Relaxed point defects in HfCuPd2 (I4/mmm)

Each is one defect in a periodic cell, named by the atoms that it adds and removes. Nearby atoms may have rearranged, and its site needn't be the most stable one. Unless it was free, the lattice is the bulk crystal's, which may come from another functional.

One Hf vacancy (Cu12Hf11Pd24), relaxed in r2SCAN:
47
Lattice="-5.939 -5.939 -3.8921 5.939 -5.939 -3.8921 3.9593 -3.9593 7.7842" pbc="T T T"
Pd 0.002 -9.941 -5.865
Cu 0.005 -11.872 -3.919
Hf 1.98 -9.892 -3.92
Cu -0.001 -7.923 -3.923
Cu 3.997 -7.88 -3.894
Hf 1.977 -5.939 -3.891
Pd 3.959 -9.892 -1.961
Pd -1.982 -7.927 -1.95
Pd 1.975 -7.925 -1.951
Pd 5.948 -7.882 -1.959
Pd -3.992 -5.945 -1.956
Pd 4.005 -5.94 -1.974
Pd 1.977 -11.872 -1.94
Pd -0.002 -9.897 -1.945
Pd -0.005 -5.951 -1.937
Pd -1.982 -3.963 -1.943
Pd 1.98 -3.961 -1.944
Cu 2.012 -13.887 -0.003
Hf 0.002 -11.876 0.026
Hf 3.957 -11.872 -0.002
Cu 1.976 -9.889 0.027
Cu 5.946 -9.889 -0.003
Hf -0.014 -7.937 0.034
Hf 3.973 -7.901 -0.034
Cu -1.986 -5.948 0.003
Cu 1.983 -5.948 -0.027
Hf 0.003 -3.966 0.002
Hf 3.958 -3.961 -0.026
Cu 1.948 -1.95 0.003
Pd 1.979 -11.876 1.944
Pd 5.941 -11.874 1.943
Pd 3.964 -9.886 1.937
Pd 3.961 -5.94 1.945
Pd 1.982 -3.965 1.94
Pd -0.045 -9.898 1.974
Pd 7.952 -9.893 1.956
Pd -1.989 -7.955 1.959
Pd 1.985 -7.912 1.951
Pd 5.941 -7.911 1.95
Pd 0 -5.945 1.961
Hf 1.982 -9.899 3.891
Cu -0.038 -7.957 3.894
Cu 3.96 -7.914 3.923
Hf 1.98 -5.946 3.92
Cu 3.954 -3.965 3.919
Hf 1.98 -1.98 3.892
Pd 3.957 -5.896 5.865

One Pd vacancy (Cu12Hf12Pd23), relaxed in r2SCAN:
47
Lattice="-5.939 -5.939 -3.8921 5.939 -5.939 -3.8921 3.9593 -3.9593 7.7842" pbc="T T T"
Hf 0.001 -11.841 -7.731
Hf -1.939 -9.893 -3.948
Hf 1.946 -9.899 -3.938
Cu 0 -7.906 -3.897
Cu 3.96 -7.924 -3.882
Hf -1.98 -5.94 -3.89
Hf 1.979 -5.944 -3.89
Pd 0.001 -9.897 -1.989
Pd -1.975 -7.923 -1.955
Pd 1.976 -7.926 -1.953
Pd -1.995 -3.955 -1.956
Pd 1.994 -3.956 -1.956
Pd 1.978 -11.879 -1.948
Pd 3.943 -9.913 -1.949
Pd 5.939 -7.908 -1.931
Pd -3.985 -5.915 -1.942
Pd 0 -5.925 -1.935
Pd 3.984 -5.915 -1.945
Hf 3.956 -11.913 0.043
Cu -1.971 -9.892 0.001
Cu 1.976 -9.905 -0.001
Cu 5.933 -9.908 -0.009
Hf -0.001 -7.92 0.002
Hf 3.954 -7.928 -0.007
Cu 5.941 -5.955 -0.002
Cu -1.985 -5.941 -0.001
Cu 1.985 -5.931 -0.003
Hf -0.004 -3.957 0.008
Cu 1.979 -1.98 0.001
Pd 2.002 -11.902 1.94
Pd 5.915 -11.904 1.942
Pd 1.991 -7.919 1.939
Pd 5.926 -7.934 1.943
Pd 3.963 -5.929 1.929
Pd 1.995 -3.953 1.92
Pd -0.004 -9.897 1.959
Pd 3.956 -9.921 1.954
Pd 7.927 -9.902 1.959
Pd -1.979 -7.917 1.989
Pd -0.003 -5.942 1.956
Cu 0.015 -7.917 3.897
Cu 3.959 -7.912 3.894
Cu 7.903 -7.918 3.893
Hf 1.99 -5.929 3.888
Hf 5.932 -5.933 3.888
Hf 1.985 -1.99 3.897
Pd 3.96 -5.928 5.864

One Cu vacancy (Cu11Hf12Pd24), relaxed in r2SCAN:
47
Lattice="-5.939 -5.939 -3.8921 5.939 -5.939 -3.8921 3.9593 -3.9593 7.7842" pbc="T T T"
Pd 0.002 -9.906 -5.861
Hf -1.93 -9.946 -3.89
Hf 1.932 -9.945 -3.89
Cu 0.001 -7.934 -3.885
Cu 3.938 -7.939 -3.907
Hf -1.975 -5.943 -3.893
Hf 1.976 -5.945 -3.891
Pd 5.939 -7.918 -1.971
Pd -3.964 -5.942 -1.971
Pd 3.964 -5.944 -1.968
Pd 1.975 -11.873 -1.924
Pd 0 -9.899 -1.921
Pd 3.954 -9.892 -1.948
Pd -1.984 -7.925 -1.945
Pd 1.985 -7.925 -1.944
Pd 0 -5.942 -1.941
Pd -1.99 -3.966 -1.941
Pd 1.988 -3.969 -1.938
Hf 0.001 -11.871 0.009
Hf 3.963 -11.872 -0.001
Cu 2.001 -9.878 0.014
Cu 5.938 -9.883 -0.007
Hf 0 -7.917 0.001
Hf 4.007 -7.872 -0.002
Hf 7.869 -7.871 -0.002
Cu -1.995 -5.938 -0.004
Cu 1.995 -5.94 0.004
Hf 0 -3.961 -0.001
Cu 2.001 -2.001 -0.017
Pd 5.934 -11.885 1.947
Pd 0.006 -9.894 1.947
Pd 3.965 -9.891 1.945
Pd 7.908 -9.893 1.94
Pd -1.988 -7.909 1.938
Pd 1.99 -7.912 1.941
Pd 0 -5.936 1.941
Pd 1.984 -3.953 1.945
Pd 1.991 -11.883 1.952
Pd 5.937 -7.911 1.969
Pd 3.964 -5.936 1.971
Cu 0.004 -7.915 3.875
Cu 3.955 -7.922 3.909
Cu 7.919 -7.919 3.892
Hf 1.975 -5.935 3.893
Cu 3.938 -3.938 3.909
Pd 3.954 -5.943 5.837
Hf 3.958 -3.966 7.775
